Relaxed structures from a DFT study of CH3C(CH)(CH3)NH2 adsorbed on Ru(0001)

They can include metastable forms and reference structures, such as a clean host or a free molecule. Learned potentials proposed many of the starting structures, and made any amorphous part.

A slab (C4H9NRu64), relaxed in rev-vdW-DF2 with the first 32 atoms held:
78
Lattice="10.8425 0 0 -5.4212 9.3898 0 0 0 25" pbc="T T F"
Ru 0 1.565 6
Ru 2.711 1.565 6
Ru 5.421 1.565 6
Ru 8.132 1.565 6
Ru -1.355 3.912 6
Ru 1.355 3.912 6
Ru 4.066 3.912 6
Ru 6.777 3.912 6
Ru -2.711 6.26 6
Ru 0 6.26 6
Ru 2.711 6.26 6
Ru 5.421 6.26 6
Ru -4.066 8.607 6
Ru -1.355 8.607 6
Ru 1.355 8.607 6
Ru 4.066 8.607 6
Ru 1.355 0.783 8.138
Ru 4.066 0.783 8.138
Ru 6.777 0.783 8.138
Ru 9.487 0.783 8.138
Ru 0 3.13 8.138
Ru 2.711 3.13 8.138
Ru 5.421 3.13 8.138
Ru 8.132 3.13 8.138
Ru -1.355 5.477 8.138
Ru 1.355 5.477 8.138
Ru 4.066 5.477 8.138
Ru 6.777 5.477 8.138
Ru -2.711 7.825 8.138
Ru 0 7.825 8.138
Ru 2.711 7.825 8.138
Ru 5.421 7.825 8.138
Ru 8.135 1.56 10.25
Ru 4.081 8.609 10.239
Ru 0.009 1.566 10.273
Ru 2.725 1.565 10.274
Ru 5.419 1.561 10.273
Ru -1.349 3.906 10.268
Ru 1.366 3.911 10.27
Ru 4.069 3.903 10.273
Ru 6.785 3.907 10.265
Ru -2.706 6.257 10.268
Ru 0.007 6.256 10.269
Ru 2.714 6.266 10.288
Ru 5.423 6.251 10.251
Ru -4.055 8.605 10.274
Ru -1.344 8.606 10.27
Ru 1.369 8.597 10.289
Ru 4.087 0.773 12.334
Ru 6.742 0.791 12.329
Ru 2.719 3.145 12.334
Ru 5.435 3.136 12.331
Ru 8.145 3.098 12.327
Ru -0.008 3.159 12.329
Ru 4.061 5.432 12.329
Ru -1.354 5.476 12.332
Ru 1.352 5.467 12.338
Ru 6.762 5.5 12.326
Ru -2.69 7.798 12.328
Ru -0.006 7.821 12.338
Ru 1.348 0.773 12.395
Ru 9.483 0.839 12.361
Ru 2.731 7.837 12.378
Ru 5.47 7.786 12.361
C 4.37 8.777 13.811
H 3.432 8.235 14.228
N 1.002 0.56 14.573
H 1.831 0.071 14.928
H 1.03 1.513 14.953
C 5.161 9.24 15.051
H 9.523 1.741 15.294
H 6.224 7.358 15.338
C 9.758 0.842 15.884
C 5.576 8.039 15.911
H 8.806 0.381 16.184
H 4.685 7.473 16.221
H -0.539 1.132 16.796
H -4.738 8.373 16.818

A slab (C4H9NRu64), relaxed in rev-vdW-DF2 with the first 32 atoms held:
78
Lattice="10.8425 0 0 -5.4212 9.3898 0 0 0 25" pbc="T T F"
Ru 0 1.565 6
Ru 2.711 1.565 6
Ru 5.421 1.565 6
Ru 8.132 1.565 6
Ru -1.355 3.912 6
Ru 1.355 3.912 6
Ru 4.066 3.912 6
Ru 6.777 3.912 6
Ru -2.711 6.26 6
Ru 0 6.26 6
Ru 2.711 6.26 6
Ru 5.421 6.26 6
Ru -4.066 8.607 6
Ru -1.355 8.607 6
Ru 1.355 8.607 6
Ru 4.066 8.607 6
Ru 1.355 0.783 8.138
Ru 4.066 0.783 8.138
Ru 6.777 0.783 8.138
Ru 9.487 0.783 8.138
Ru 0 3.13 8.138
Ru 2.711 3.13 8.138
Ru 5.421 3.13 8.138
Ru 8.132 3.13 8.138
Ru -1.355 5.477 8.138
Ru 1.355 5.477 8.138
Ru 4.066 5.477 8.138
Ru 6.777 5.477 8.138
Ru -2.711 7.825 8.138
Ru 0 7.825 8.138
Ru 2.711 7.825 8.138
Ru 5.421 7.825 8.138
Ru -1.339 8.606 10.233
Ru 4.062 8.604 10.23
Ru 0.007 1.557 10.275
Ru 2.718 1.556 10.275
Ru 5.428 1.563 10.271
Ru 8.138 1.564 10.273
Ru -1.348 3.903 10.275
Ru 1.363 3.901 10.261
Ru 4.072 3.903 10.275
Ru 6.784 3.903 10.292
Ru -2.697 6.261 10.268
Ru 0.004 6.257 10.269
Ru 2.72 6.257 10.268
Ru 5.42 6.261 10.27
Ru -4.06 8.6 10.259
Ru 1.364 8.597 10.273
Ru 4.096 0.78 12.32
Ru 6.777 0.768 12.335
Ru 9.466 0.779 12.32
Ru -0.003 3.139 12.332
Ru 2.718 3.14 12.333
Ru 5.412 3.103 12.338
Ru 8.15 3.1 12.337
Ru -1.319 5.456 12.334
Ru 1.357 5.467 12.334
Ru 4.035 5.453 12.335
Ru 6.78 5.477 12.349
Ru -0.015 7.819 12.328
Ru 2.732 7.822 12.329
Ru 1.359 0.774 12.392
Ru -2.72 7.776 12.367
Ru 5.435 7.777 12.369
C -4.063 7.444 13.926
H 6.78 6.402 14.375
N 1.344 0.461 14.563
H 0.502 0.946 14.894
H 2.148 0.986 14.925
C -4.055 8.428 15.103
H -1.888 8.475 15.331
H 4.628 8.412 15.394
C -2.779 8.258 15.94
C 5.543 8.229 15.979
H -2.696 7.22 16.293
H 5.503 7.194 16.347
H -2.795 8.922 16.819
H 5.564 8.904 16.85

A slab (C4H9NRu64), relaxed in rev-vdW-DF2 with the first 32 atoms held:
78
Lattice="10.8425 0 0 -5.4212 9.3898 0 0 0 25" pbc="T T F"
Ru 0 1.565 6
Ru 2.711 1.565 6
Ru 5.421 1.565 6
Ru 8.132 1.565 6
Ru -1.355 3.912 6
Ru 1.355 3.912 6
Ru 4.066 3.912 6
Ru 6.777 3.912 6
Ru -2.711 6.26 6
Ru 0 6.26 6
Ru 2.711 6.26 6
Ru 5.421 6.26 6
Ru -4.066 8.607 6
Ru -1.355 8.607 6
Ru 1.355 8.607 6
Ru 4.066 8.607 6
Ru 1.355 0.783 8.138
Ru 4.066 0.783 8.138
Ru 6.777 0.783 8.138
Ru 9.487 0.783 8.138
Ru 0 3.13 8.138
Ru 2.711 3.13 8.138
Ru 5.421 3.13 8.138
Ru 8.132 3.13 8.138
Ru -1.355 5.477 8.138
Ru 1.355 5.477 8.138
Ru 4.066 5.477 8.138
Ru 6.777 5.477 8.138
Ru -2.711 7.825 8.138
Ru 0 7.825 8.138
Ru 2.711 7.825 8.138
Ru 5.421 7.825 8.138
Ru 6.776 3.917 10.243
Ru 0.007 1.558 10.265
Ru 2.722 1.56 10.256
Ru 5.435 1.572 10.278
Ru 8.141 1.557 10.275
Ru -1.344 3.91 10.266
Ru 1.362 3.905 10.277
Ru 4.089 3.907 10.287
Ru 5.438 6.248 10.269
Ru -2.71 6.252 10.263
Ru 0.015 6.26 10.268
Ru 2.711 6.259 10.268
Ru -4.06 8.603 10.265
Ru -1.35 8.606 10.273
Ru 1.362 8.602 10.27
Ru 4.074 8.603 10.271
Ru 6.784 0.726 12.333
Ru 1.365 0.784 12.331
Ru 4.063 0.753 12.321
Ru 9.495 0.772 12.331
Ru 0.001 3.127 12.327
Ru 2.684 3.132 12.315
Ru -1.311 5.506 12.322
Ru 1.367 5.461 12.332
Ru 4.027 5.512 12.325
Ru -2.723 7.807 12.335
Ru -0.003 7.833 12.329
Ru 2.721 7.832 12.331
Ru 5.43 7.809 12.334
Ru 8.173 3.098 12.351
Ru 6.789 5.555 12.416
Ru 5.371 3.092 12.501
C 6.859 4.003 13.744
H 8.031 3.708 14.014
N 4.919 3.038 14.635
H 4.045 3.52 14.874
H 4.871 2.073 14.976
C 6.154 3.765 15.097
H 5.132 5.683 15.147
H 7.216 1.909 15.498
C 5.765 5.061 15.8
C 6.962 2.85 16.014
H 6.667 5.644 16.034
H 7.903 3.34 16.302
H 5.227 4.846 16.737
H 6.396 2.623 16.93
